Relaxed structures from a DFT study of an O vacancy in amorphous In-Ga-Zn oxide (In:Ga:Zn = 3:2:1)

They can include metastable forms and reference structures, such as a clean host or a free molecule. Learned potentials proposed many of the starting structures, and made any amorphous part.

A periodic cell (Ga24In36O101Zn12, charge +2), relaxed in r2SCAN:
173
Lattice="13.0718 0 0 0 13.0718 0 0 0 13.0718" pbc="T T T"
In 2.439 0.226 0.219
O 10.951 3.968 0.322
O 9.479 6.741 0.319
O 8.919 1.593 0.357
O 3.381 2.391 0.389
Ga 5.945 8.859 0.428
In 12.512 2.689 0.473
Ga 11.062 5.792 0.504
O 4.601 13.066 0.459
Zn 9.731 8.62 0.645
O 7.796 9.188 0.682
Zn 9.133 3.497 0.755
O 6.521 6.262 0.818
Ga 2.287 3.675 1.241
O 3.022 5.465 1.223
O 11.627 0.937 1.272
Ga 4.917 1.671 1.255
Ga 0.741 9.203 1.262
Ga 5.524 11.773 1.403
O 7.302 12.175 1.539
O 12.524 10.487 1.603
O 0.788 7.448 1.765
O 1.859 0.277 2.19
O 0.521 3.259 2.204
O 11.437 5.974 2.282
O 5.61 8.81 2.253
O 8.541 4.018 2.522
O 9.749 9.136 2.608
O 1.981 9.805 2.623
O 4.275 11.22 2.576
In 7.127 5.516 2.681
O 5.239 1.317 2.983
O 2.974 3.44 2.985
In 7.595 9.083 3.018
Ga 11.373 0.68 3.087
Ga 3.949 9.269 3.064
O 10.209 12.324 3.186
Zn 8.224 12.734 3.174
In 11.243 10.452 3.29
In 1.386 11.719 3.356
In 12.511 4.634 3.5
In 3.341 5.562 3.454
O 8.252 7.037 3.458
O 3.212 7.62 3.534
O 10.966 2.45 3.623
In 1.399 1.94 3.714
O 5.444 4.913 3.699
In 10.441 7.219 3.691
Ga 9.184 2.919 3.819
In 1.095 7.835 3.865
O 8.086 1.441 3.987
O 12.942 0.518 4.079
O 12.127 8.554 4.085
O 7.067 11.369 4.125
O 1.205 5.734 4.153
In 4.485 2.718 4.333
In 4.897 11.89 4.425
O 12.796 11.141 4.587
O 4.449 9.83 4.782
O 11.2 5.53 4.866
O 2.931 1.538 5.031
O 0.202 3.286 5.107
O 7.34 8.957 5.122
O 2.59 11.657 5.119
O 3.503 4.621 5.463
Zn 8.011 7.212 5.601
O 9.408 3.163 5.684
Ga 7.805 10.71 5.711
O 9.874 7.603 5.845
In 7.5 1.717 5.945
In 11.452 2.46 5.853
In 5.517 5.233 5.923
Zn 12.624 9.58 5.872
Zn 2.8 9.81 5.892
Ga 12.673 12.601 5.891
O 1.318 8.595 5.957
O 11.032 0.42 6.132
O 5.656 2.922 6.109
In 1.467 4.767 6.055
O 7.547 5.449 6.053
Zn 5.596 9.049 6.118
O 9.57 10.549 6.162
O 5.007 12.855 6.248
O 5.082 7.228 6.264
Ga 11.315 6.455 6.46
O 7.845 12.746 6.495
In 2.847 0.101 6.565
O 0.807 0.612 6.803
O 13.003 5.736 7.127
O 12.417 11.161 7.125
O 11.921 8.221 7.191
In 8.748 4.404 7.337
O 6.628 10.476 7.279
In 9.832 12.283 7.322
O 3.892 9.277 7.478
Ga 6.261 12.282 7.458
In 9.944 8.926 7.591
O 8.008 2.49 7.804
O 11.93 2.702 7.936
In 4.168 3.309 7.904
O 2.081 3.941 7.883
O 10.373 5.594 7.856
Ga 4.193 7.303 7.858
In 0.696 7.662 7.94
O 3.161 1.51 8.123
O 4.897 5.305 8.095
In 0.927 2.169 8.23
O 2.512 6.779 8.339
O 8.082 8.16 8.289
O 2.945 11.992 8.555
Ga 3.69 10.361 8.936
O 10.293 10.657 8.864
Ga 12.127 11.12 8.935
O 6.492 0.065 9.035
O 9.333 0.265 9.05
In 11.936 4.783 9.009
Ga 6.982 1.843 9.157
O 8.047 5.02 9.334
O 5.597 2.998 9.421
In 6.731 9.24 9.42
In 10.818 1.582 9.538
O 5.167 7.678 9.46
O 12.174 12.883 9.524
Zn 8.889 6.86 9.59
Ga 3.02 0.417 9.657
O 0.076 6.559 9.717
In 1.958 5.311 9.77
In 6.089 5.722 9.801
O 10.417 7.969 9.804
O 12.952 9.76 9.871
O 5.263 10.682 9.871
O 10.414 3.594 9.993
O 0.377 3.729 10.018
Zn 8.073 12.298 10.042
O 1.341 1.155 10.089
O 2.675 9.351 10.063
O 2.961 3.563 10.576
Zn 9.804 9.679 10.584
O 7.954 2.188 10.719
Ga 8.759 3.878 10.659
O 8.029 10.429 10.725
O 4.32 0.865 10.84
Zn 3.686 8.006 10.896
O 7.445 7.077 11.014
In 12.172 8.012 11.023
Ga 12.989 0.311 11.159
Ga 1.432 2.901 11.327
In 1.4 10.437 11.256
In 4.742 2.875 11.392
O 5.399 4.865 11.536
O 2.695 6.388 11.518
In 5.015 12.062 11.476
O 11.413 1.318 11.63
O 2.82 11.938 11.708
O 7.113 12.796 11.746
O 0.082 11.843 12.123
O 10.829 9.301 12.249
O 8.349 4.475 12.312
Ga 7.46 1.421 12.364
O 12.317 6.468 12.435
O 0.883 1.492 12.491
O 0.919 8.848 12.521
Ga 7.877 6.239 12.589
O 4.684 8.006 12.559
O 1.103 4.112 12.843
O 9.951 11.905 12.775
In 7.985 11.156 12.869
Ga 10.388 0.573 13.028
O 6.062 2.373 13.039
In 4.537 5.994 12.973
O 5.705 10.653 12.954
Zn 11.66 10.933 12.962
In 1.245 6.412 13.066

A periodic cell (Ga24In36O101Zn12, charge +2), relaxed in HSE06:
173
Lattice="13.0718 0 0 0 13.0718 0 0 0 13.0718" pbc="T T T"
In 1.254 6.463 0.011
In 2.434 0.251 0.245
O 8.921 1.625 0.282
O 10.959 3.994 0.293
O 9.49 6.766 0.277
O 3.356 2.417 0.374
O 4.589 0.042 0.496
In 12.509 2.711 0.474
Ga 11.072 5.814 0.488
Ga 5.911 8.915 0.468
Zn 9.732 8.641 0.639
Zn 9.135 3.519 0.722
O 7.778 9.222 0.726
O 6.538 6.219 0.798
Ga 4.917 1.749 1.215
Ga 2.277 3.708 1.226
O 3.039 5.489 1.201
O 11.609 0.976 1.264
Ga 0.785 9.221 1.288
Ga 5.528 11.853 1.448
O 7.304 12.255 1.539
O 12.536 10.47 1.597
O 0.789 7.466 1.792
O 1.833 0.271 2.205
O 0.494 3.274 2.204
O 11.429 5.976 2.27
O 5.588 8.782 2.274
O 8.539 4.005 2.507
O 9.77 9.129 2.617
O 2.026 9.835 2.626
O 4.334 11.244 2.644
In 7.125 5.494 2.663
O 5.307 1.51 2.924
O 2.936 3.48 2.972
In 7.604 9.042 3.002
Ga 11.387 0.676 3.077
Ga 3.934 9.251 3.083
O 10.241 12.312 3.188
Zn 8.253 12.739 3.185
In 11.28 10.452 3.276
In 3.328 5.57 3.446
O 8.272 7.007 3.423
In 1.45 11.723 3.404
In 12.496 4.649 3.501
O 3.175 7.61 3.536
O 10.953 2.429 3.63
In 1.362 1.949 3.692
O 5.433 4.981 3.694
In 10.456 7.237 3.678
Ga 9.186 2.919 3.814
In 1.078 7.811 3.885
O 8.095 1.45 3.993
O 12.927 0.536 4.103
O 12.131 8.566 4.096
O 7.113 11.331 4.091
O 1.186 5.723 4.161
In 4.442 2.738 4.31
In 4.969 11.76 4.51
O 12.828 11.146 4.582
O 11.199 5.582 4.847
O 4.435 9.758 4.807
O 2.895 1.555 4.993
O 0.165 3.286 5.094
O 7.342 8.915 5.084
O 2.62 11.623 5.167
O 3.482 4.62 5.448
Zn 8.025 7.169 5.54
O 9.43 3.174 5.678
Ga 7.811 10.658 5.676
In 11.447 2.416 5.843
In 7.448 1.742 5.911
In 5.496 5.244 5.9
O 9.854 7.614 5.87
Zn 12.633 9.568 5.885
Zn 2.803 9.773 5.95
Ga 12.694 12.575 5.916
In 1.447 4.725 6.037
O 1.312 8.556 5.963
O 5.62 2.942 6.074
O 7.524 5.436 6.061
O 11.06 0.388 6.188
Zn 5.619 9.011 6.163
O 9.549 10.556 6.2
O 5.039 12.945 6.173
O 5.059 7.212 6.295
In 2.878 0.122 6.524
Ga 11.284 6.46 6.465
O 7.859 12.815 6.471
O 0.843 0.585 6.811
O 12.978 5.699 7.104
O 6.549 10.547 7.089
O 12.498 11.126 7.14
O 11.903 8.203 7.208
In 8.737 4.389 7.315
In 9.783 12.301 7.325
Ga 6.275 12.322 7.391
O 3.89 9.246 7.529
In 9.914 8.936 7.61
O 7.954 2.506 7.767
In 4.15 3.313 7.85
O 11.942 2.669 7.927
O 2.056 3.916 7.864
O 10.354 5.572 7.854
Ga 4.174 7.295 7.885
In 0.675 7.588 7.898
O 3.175 1.515 8.087
O 4.877 5.278 8.064
In 0.929 2.14 8.229
O 2.492 6.768 8.373
O 8.048 8.249 8.375
O 3.108 11.998 8.547
O 10.312 10.662 8.857
Ga 12.142 11.108 8.934
O 6.48 0.055 8.995
In 11.933 4.733 8.971
Ga 3.787 10.348 8.977
O 9.311 0.245 9.072
Ga 6.958 1.834 9.128
O 8.025 5.03 9.325
O 5.563 2.985 9.386
In 10.818 1.544 9.526
Zn 8.898 6.84 9.517
O 5.127 7.587 9.512
O 12.186 12.879 9.51
Ga 3.062 0.434 9.612
O 0.044 6.526 9.691
In 1.929 5.304 9.784
In 6.05 5.642 9.765
O 10.402 7.965 9.807
In 6.758 9.011 9.819
O 10.391 3.557 9.938
O 12.937 9.771 9.936
O 0.37 3.719 10.018
O 5.338 10.584 9.978
Zn 8.012 12.261 10.041
O 1.371 1.132 10.075
O 2.706 9.41 10.101
O 2.941 3.571 10.582
Ga 8.754 3.866 10.627
Zn 9.843 9.704 10.585
O 7.913 2.203 10.684
O 4.321 0.842 10.841
O 8.065 10.418 10.833
Zn 3.63 8 10.919
O 7.432 7.138 10.997
In 12.152 7.995 10.985
Ga 13.001 0.31 11.143
Ga 1.422 2.909 11.338
In 1.408 10.44 11.295
In 4.723 2.868 11.35
O 5.376 4.861 11.517
O 2.672 6.385 11.528
In 4.983 12.042 11.516
O 11.414 1.302 11.602
O 7.087 12.794 11.747
O 2.83 11.912 11.814
O 0.083 11.852 12.11
O 10.854 9.301 12.248
Ga 7.444 1.426 12.328
O 8.371 4.517 12.261
O 12.338 6.518 12.446
O 0.872 1.503 12.481
O 4.751 8.004 12.528
Ga 7.883 6.266 12.569
O 1.028 8.852 12.572
O 1.086 4.127 12.849
O 9.956 11.916 12.827
In 7.986 11.201 12.915
Ga 10.39 0.589 13.011
O 6.048 2.394 12.968
In 4.557 6.004 12.96
O 5.693 10.697 13.022
Zn 11.672 10.936 12.961

A periodic cell (Ga24In36O101Zn12, charge +2), relaxed in r2SCAN:
173
Lattice="13.0718 0 0 0 13.0718 0 0 0 13.0718" pbc="T T T"
O 6.19 2.237 0.009
In 1.247 6.555 0.013
O 9.538 6.643 0.249
O 9.022 1.521 0.302
O 3.619 2.658 0.341
O 10.989 3.826 0.305
O 2.2 10.685 0.318
In 2.356 12.772 0.28
In 12.642 2.622 0.407
Ga 11.104 5.643 0.412
O 4.514 13.015 0.379
Ga 5.929 8.878 0.526
Zn 9.708 8.53 0.574
Zn 9.146 3.42 0.734
O 7.805 9.157 0.668
O 6.553 6.209 0.857
O 11.757 0.89 1.224
Ga 4.897 1.601 1.189
Ga 2.349 3.704 1.226
Ga 1.114 9.464 1.176
O 2.974 5.533 1.258
Ga 5.54 11.787 1.38
O 7.288 12.306 1.463
O 0.985 7.704 1.723
O 12.733 10.65 1.65
O 0.594 3.244 2.181
O 11.625 5.902 2.163
O 2.043 0.229 2.288
O 5.633 8.825 2.347
O 8.598 4.012 2.494
O 9.878 9.095 2.457
O 4.331 11.25 2.574
In 7.205 5.537 2.746
O 5.143 1.194 2.944
Ga 11.451 0.706 3.037
O 3.022 3.454 2.997
O 2.004 9.807 2.988
In 7.688 9.028 3.094
O 10.317 12.351 3.063
Zn 8.339 12.66 3.108
Ga 3.994 9.366 3.213
In 11.255 10.455 3.17
O 8.441 7.044 3.28
In 1.182 11.715 3.33
In 10.538 7.201 3.389
In 12.574 4.612 3.494
In 3.371 5.627 3.467
O 11.054 2.48 3.584
In 1.49 1.921 3.675
O 5.485 4.96 3.702
O 3.301 7.664 3.729
Ga 9.247 2.884 3.759
O 8.188 1.386 3.886
In 1.131 7.942 3.858
O 7.763 10.986 3.916
O 13.008 0.522 4.045
O 12.085 8.539 4.07
O 1.2 5.807 4.151
In 4.247 12.522 4.176
In 4.578 2.772 4.278
O 12.649 11.149 4.612
O 11.128 5.701 4.797
O 3.116 1.339 4.876
O 4.37 10.1 4.861
O 0.252 3.323 5.093
O 7.396 8.764 5.242
O 2.355 11.769 5.174
O 3.539 4.646 5.434
O 9.467 3.155 5.63
Ga 7.903 10.543 5.692
In 11.51 2.437 5.828
In 7.603 1.656 5.861
O 5.909 2.95 5.855
Zn 12.458 9.587 5.851
Zn 2.713 9.915 5.906
Ga 12.711 12.602 5.89
In 5.56 5.139 5.973
O 11.063 0.423 6.071
In 1.542 4.831 6.061
O 1.191 8.715 6.079
Zn 5.487 9.19 6.066
O 5.031 12.938 6.1
O 7.593 5.553 6.211
O 7.959 12.687 6.349
O 9.6 10.349 6.407
Ga 11.479 6.319 6.452
O 5.346 7.242 6.458
Zn 7.439 7.405 6.578
In 2.896 0.107 6.67
O 0.84 0.66 6.759
O 11.625 8.108 6.995
O 0.018 5.772 7.133
O 6.625 10.493 7.128
O 12.276 11.198 7.133
Ga 6.303 12.284 7.238
In 8.777 4.325 7.317
In 9.932 12.228 7.277
O 3.862 9.219 7.476
O 8.04 2.426 7.772
O 10.401 5.562 7.788
O 11.932 2.716 7.918
O 1.998 3.934 7.888
Ga 4.178 7.316 7.898
In 0.656 7.876 8.037
In 10.008 8.972 7.976
O 4.847 5.243 8.085
O 3.17 1.493 8.199
In 0.905 2.138 8.249
O 2.469 6.789 8.321
O 8.088 8.075 8.339
In 3.992 3.351 8.366
O 3.121 11.964 8.478
O 6.553 0.013 8.872
Ga 3.82 10.327 8.936
O 9.388 0.172 9.003
In 11.951 4.731 9.029
Ga 12.273 11.129 8.982
Ga 6.986 1.788 9.126
O 10.442 10.688 9.119
O 8.102 4.985 9.355
O 12.329 12.957 9.383
In 10.838 1.516 9.523
O 5.754 3.11 9.497
O 5.176 7.526 9.524
O 0.041 9.532 9.506
O 0.009 6.545 9.659
Zn 8.963 6.74 9.661
Ga 3.083 0.308 9.76
In 1.876 5.361 9.801
In 6.086 5.537 9.786
O 10.4 7.954 9.9
In 6.769 8.943 9.862
O 5.381 10.551 9.926
Zn 8.057 12.186 9.928
O 10.437 3.539 9.982
O 1.413 1.206 10.096
O 0.415 3.718 10.069
O 2.799 9.311 10.069
O 3.075 3.559 10.465
O 4.579 0.914 10.694
O 8.015 2.086 10.683
Ga 8.779 3.784 10.659
Zn 9.931 9.777 10.788
O 8.094 10.343 10.771
Zn 3.717 7.932 10.94
O 7.471 7.08 11.022
Ga 0.018 0.272 11.104
In 12.24 7.965 11.062
O 2.863 12.119 11.245
Ga 1.567 2.8 11.301
In 1.583 10.334 11.341
In 5.089 12.063 11.423
In 4.827 2.854 11.505
O 2.707 6.341 11.542
O 11.507 1.246 11.592
O 5.455 4.856 11.612
O 13.025 11.619 11.703
O 7.194 12.704 11.669
Ga 7.547 1.301 12.342
O 8.359 4.422 12.292
O 0.779 8.646 12.333
O 10.942 9.239 12.325
O 12.37 6.285 12.361
O 1.038 1.279 12.526
Ga 7.87 6.179 12.612
O 4.761 7.966 12.579
O 1.193 3.964 12.783
O 10.03 11.826 12.797
In 8.021 11.136 12.911
Ga 10.492 0.503 13.006
In 4.558 5.965 13.043
O 5.729 10.648 12.956
Zn 11.781 10.884 13.013

A periodic cell (Ga24In36O101Zn12, charge +2), relaxed in HSE06:
173
Lattice="13.0718 0 0 0 13.0718 0 0 0 13.0718" pbc="T T T"
In 1.261 6.62 0.016
O 9.555 6.629 0.24
O 9.022 1.528 0.259
O 3.624 2.663 0.34
O 11.016 3.83 0.307
O 2.192 10.709 0.332
In 2.357 12.784 0.293
In 12.653 2.613 0.429
Ga 11.132 5.646 0.408
O 4.508 13.016 0.398
Ga 5.933 8.898 0.534
Zn 9.703 8.52 0.574
Zn 9.167 3.42 0.722
O 7.806 9.174 0.664
O 6.571 6.159 0.858
O 11.737 0.903 1.221
Ga 4.9 1.609 1.179
Ga 2.356 3.715 1.217
O 2.986 5.537 1.243
Ga 1.11 9.497 1.199
Ga 5.545 11.792 1.389
O 7.293 12.294 1.47
O 12.72 10.654 1.64
O 0.993 7.734 1.723
O 0.594 3.246 2.193
O 11.631 5.904 2.163
O 2.054 0.219 2.306
O 5.646 8.837 2.35
O 8.595 3.994 2.492
O 9.893 9.078 2.463
O 4.377 11.263 2.623
In 7.216 5.52 2.751
O 5.124 1.23 2.939
Ga 11.458 0.692 3.037
O 3.015 3.474 2.991
O 2.004 9.825 2.994
In 7.698 9.006 3.101
O 10.339 12.332 3.068
Zn 8.357 12.638 3.119
Ga 4.004 9.368 3.224
In 11.271 10.443 3.16
O 8.45 7.031 3.263
In 10.549 7.199 3.383
In 1.194 11.722 3.363
In 12.595 4.637 3.494
In 3.377 5.635 3.46
O 11.046 2.447 3.596
In 1.479 1.927 3.67
O 5.488 4.993 3.706
O 3.289 7.662 3.682
Ga 9.251 2.867 3.752
O 8.191 1.379 3.885
In 1.139 7.948 3.854
O 7.811 10.947 3.917
O 13.017 0.523 4.041
O 1.21 5.814 4.142
O 12.098 8.54 4.058
In 4.215 12.593 4.153
In 4.559 2.799 4.271
O 12.653 11.154 4.608
O 11.144 5.715 4.785
O 3.101 1.368 4.873
O 4.347 10.049 4.88
O 0.234 3.336 5.088
O 7.396 8.737 5.247
O 2.381 11.786 5.175
O 3.535 4.667 5.424
O 9.469 3.157 5.624
Ga 7.901 10.506 5.689
In 7.594 1.682 5.841
In 11.503 2.437 5.822
O 5.915 2.968 5.803
Zn 12.463 9.578 5.849
Zn 2.712 9.911 5.923
Ga 12.712 12.593 5.904
In 1.54 4.821 6.046
In 5.549 5.14 5.983
O 11.078 0.427 6.089
O 1.191 8.707 6.079
Zn 5.478 9.177 6.082
O 5.014 12.949 6.075
O 7.571 5.55 6.245
O 7.952 12.73 6.33
Ga 11.491 6.313 6.445
O 9.576 10.363 6.443
O 5.332 7.233 6.491
Zn 7.419 7.403 6.613
In 2.909 0.113 6.676
O 0.856 0.64 6.762
O 11.59 8.1 6.982
O 0.054 5.819 7.095
O 6.612 10.52 7.087
O 12.279 11.185 7.125
Ga 6.304 12.307 7.196
In 8.775 4.326 7.31
In 9.904 12.247 7.254
O 3.859 9.216 7.513
O 7.999 2.452 7.751
O 10.437 5.499 7.758
O 11.95 2.694 7.913
O 1.975 3.921 7.87
Ga 4.17 7.319 7.931
In 0.644 7.85 8.024
In 10.012 8.979 7.989
O 4.836 5.231 8.095
O 3.17 1.498 8.203
In 0.911 2.122 8.235
In 3.949 3.37 8.406
O 2.467 6.806 8.387
O 8.085 8.102 8.359
O 3.143 11.974 8.486
O 6.551 0.025 8.837
O 9.395 0.164 8.99
In 11.944 4.697 9.03
Ga 3.831 10.337 8.958
Ga 12.275 11.107 8.97
Ga 6.96 1.799 9.105
O 10.453 10.679 9.125
O 8.099 4.992 9.355
O 12.342 12.937 9.375
In 10.855 1.484 9.511
O 5.725 3.108 9.498
O 5.191 7.514 9.543
O 0.038 9.495 9.469
O 13.046 6.521 9.645
Zn 8.938 6.761 9.686
Ga 3.084 0.312 9.765
In 1.841 5.376 9.834
In 6.08 5.517 9.785
O 10.402 7.946 9.896
In 6.768 8.937 9.898
O 5.396 10.555 9.941
Zn 8.034 12.193 9.917
O 10.43 3.5 9.958
O 1.407 1.211 10.092
O 0.415 3.73 10.072
O 2.832 9.346 10.123
O 3.057 3.565 10.474
Ga 8.779 3.769 10.636
O 4.576 0.912 10.704
O 7.988 2.088 10.658
Zn 9.926 9.772 10.784
O 8.09 10.343 10.781
O 7.469 7.078 11.045
Zn 3.724 7.923 10.951
In 12.244 7.966 11.047
Ga 0.019 0.253 11.097
Ga 1.549 2.791 11.296
O 2.867 12.133 11.26
In 1.598 10.346 11.368
In 5.081 12.066 11.434
In 4.813 2.855 11.503
O 11.504 1.215 11.571
O 5.425 4.856 11.602
O 2.686 6.352 11.553
O 13.023 11.596 11.673
O 7.184 12.704 11.671
Ga 7.542 1.308 12.316
O 8.38 4.414 12.269
O 0.767 8.669 12.328
O 10.937 9.225 12.315
O 12.4 6.306 12.373
O 1.026 1.249 12.525
Ga 7.887 6.159 12.617
O 4.782 7.955 12.598
O 1.187 3.917 12.789
O 10.024 11.827 12.808
In 8.021 11.148 12.913
Ga 10.49 0.503 12.993
O 5.72 10.659 12.966
Zn 11.778 10.868 12.99
O 6.181 2.23 13.059
In 4.583 5.965 13.056

A periodic cell (Ga24In36O101Zn12, charge +2), relaxed in r2SCAN:
173
Lattice="13.0718 0 0 0 13.0718 0 0 0 13.0718" pbc="T T T"
O 5.852 10.63 0.025
O 8.957 1.569 0.221
In 2.589 0.256 0.257
O 10.959 3.938 0.339
O 9.548 6.671 0.252
O 3.491 2.483 0.454
In 12.559 2.708 0.478
Ga 11.129 5.751 0.545
Ga 6.032 8.817 0.498
O 4.745 0.018 0.629
Zn 9.819 8.536 0.63
O 7.908 9.158 0.663
Zn 9.137 3.435 0.776
O 6.592 6.235 0.774
O 11.693 0.928 1.205
Ga 5.048 1.742 1.231
Ga 2.328 3.74 1.248
O 3.071 5.533 1.218
Ga 0.975 9.304 1.233
O 7.474 12.423 1.374
Ga 5.776 11.794 1.497
O 12.726 10.609 1.66
O 0.912 7.554 1.779
O 0.538 3.283 2.218
O 2.262 0.279 2.349
O 11.511 5.954 2.317
O 5.701 8.735 2.316
O 8.472 3.836 2.565
O 9.97 8.963 2.565
O 2.113 9.916 2.646
In 7.213 5.492 2.664
O 4.621 11.254 2.734
Ga 11.434 0.666 3.016
O 5.223 1.5 3.022
O 2.915 3.573 3.033
In 7.756 8.96 3.023
O 10.368 12.271 3.072
Zn 8.432 12.675 3.063
Ga 4.139 9.4 3.209
In 1.141 11.744 3.207
In 11.285 10.375 3.303
O 8.376 6.969 3.399
In 3.346 5.705 3.459
O 10.923 2.331 3.644
In 12.639 4.714 3.566
O 3.293 7.738 3.584
O 5.478 4.963 3.692
O 7.836 10.95 3.713
In 1.397 2.005 3.755
In 10.508 7.166 3.791
In 4.073 12.891 3.835
O 13.036 0.473 3.927
Ga 9.136 2.793 3.936
In 1.214 7.978 3.896
O 8.094 1.272 4.116
O 12.261 8.542 4.173
In 4.455 2.994 4.329
O 1.256 5.872 4.274
O 12.748 11.122 4.639
O 3.074 1.482 4.912
O 11.346 5.573 4.941
O 4.479 9.895 4.937
O 2.479 11.847 4.897
O 0.279 3.29 5.132
O 7.425 8.865 5.224
O 3.525 4.778 5.46
Ga 8.06 10.608 5.489
O 9.588 3.27 5.684
In 11.499 2.421 5.82
In 6.978 1.245 5.855
In 5.571 5.265 5.922
O 9.992 7.573 5.943
Zn 12.709 9.514 5.938
Zn 2.865 10.126 5.873
O 5.206 13.062 5.865
Ga 12.696 12.5 5.953
O 5.528 2.969 6.133
Zn 5.663 8.987 6.054
O 11.086 0.347 6.176
In 1.524 4.946 6.216
O 7.563 5.489 6.17
Zn 8.093 7.311 6.185
O 1.523 8.835 6.212
O 9.773 10.449 6.174
O 5.003 7.246 6.399
O 7.715 12.26 6.4
In 2.936 0.039 6.529
Ga 11.41 6.401 6.599
O 0.896 0.567 6.702
O 12.634 11.091 7.203
In 8.677 4.181 7.307
O 12.891 5.424 7.298
O 12.122 8.123 7.287
Ga 5.846 11.9 7.253
In 9.741 12.227 7.279
O 3.86 11.298 7.378
O 7.808 2.219 7.541
O 6.357 10.147 7.519
In 10.146 8.89 7.677
O 2.157 3.696 7.786
O 11.906 2.557 7.948
In 4.192 3.142 7.928
Ga 4.188 6.862 7.948
O 10.255 5.566 7.95
In 0.881 2.094 8.12
O 2.415 6.531 8.077
O 3.256 1.224 8.193
O 4.971 5.134 8.155
O 8.166 8.038 8.195
In 0.945 8.161 8.3
O 6.324 12.907 8.788
O 10.361 10.652 8.895
O 9.18 0.172 8.994
Ga 6.956 1.587 9.034
In 11.846 4.586 8.955
Ga 3.591 10.585 9.032
Ga 12.181 11.129 8.965
O 7.991 4.794 9.279
Zn 9.021 6.679 9.41
O 5.142 7.567 9.416
In 6.706 9.126 9.358
In 10.739 1.417 9.52
O 5.519 2.661 9.453
O 12.184 12.889 9.506
O 2.628 9.089 9.569
O 2.352 11.813 9.673
Ga 2.869 0.481 9.815
In 1.892 5.386 9.824
O 0.284 6.806 9.8
O 10.44 7.951 9.815
O 13.037 9.729 9.833
O 10.329 3.419 9.926
In 6.17 5.667 9.852
Zn 7.83 12.121 9.87
O 1.215 1.338 10.078
O 0.352 3.913 10.095
O 5.056 10.439 10.148
O 7.909 2.021 10.613
O 2.955 3.578 10.552
Ga 8.693 3.711 10.644
Zn 9.809 9.646 10.595
O 7.996 10.312 10.651
O 7.57 6.955 10.909
Zn 3.756 8.114 10.851
In 12.194 8.007 11.064
Ga 12.992 0.336 11.164
O 3.962 0.756 11.231
In 1.508 10.488 11.2
Ga 1.411 2.946 11.317
In 4.709 2.821 11.412
O 5.402 4.799 11.531
O 2.782 6.458 11.515
O 11.44 1.322 11.598
O 7.014 12.685 11.634
In 4.898 11.904 11.678
O 0.096 11.83 12.033
Ga 7.468 1.272 12.295
O 8.36 4.379 12.284
O 10.9 9.308 12.252
O 2.933 11.463 12.436
O 0.975 1.474 12.527
Ga 7.953 6.166 12.536
O 12.38 6.477 12.496
O 4.835 8.026 12.473
O 1.042 8.886 12.491
O 10.013 11.872 12.722
In 8.043 11.12 12.809
O 1.147 4.129 12.858
In 4.584 6.023 12.928
Ga 10.43 0.547 12.986
O 6.151 2.348 12.969
Zn 11.744 10.93 12.992
In 1.314 6.511 13.069
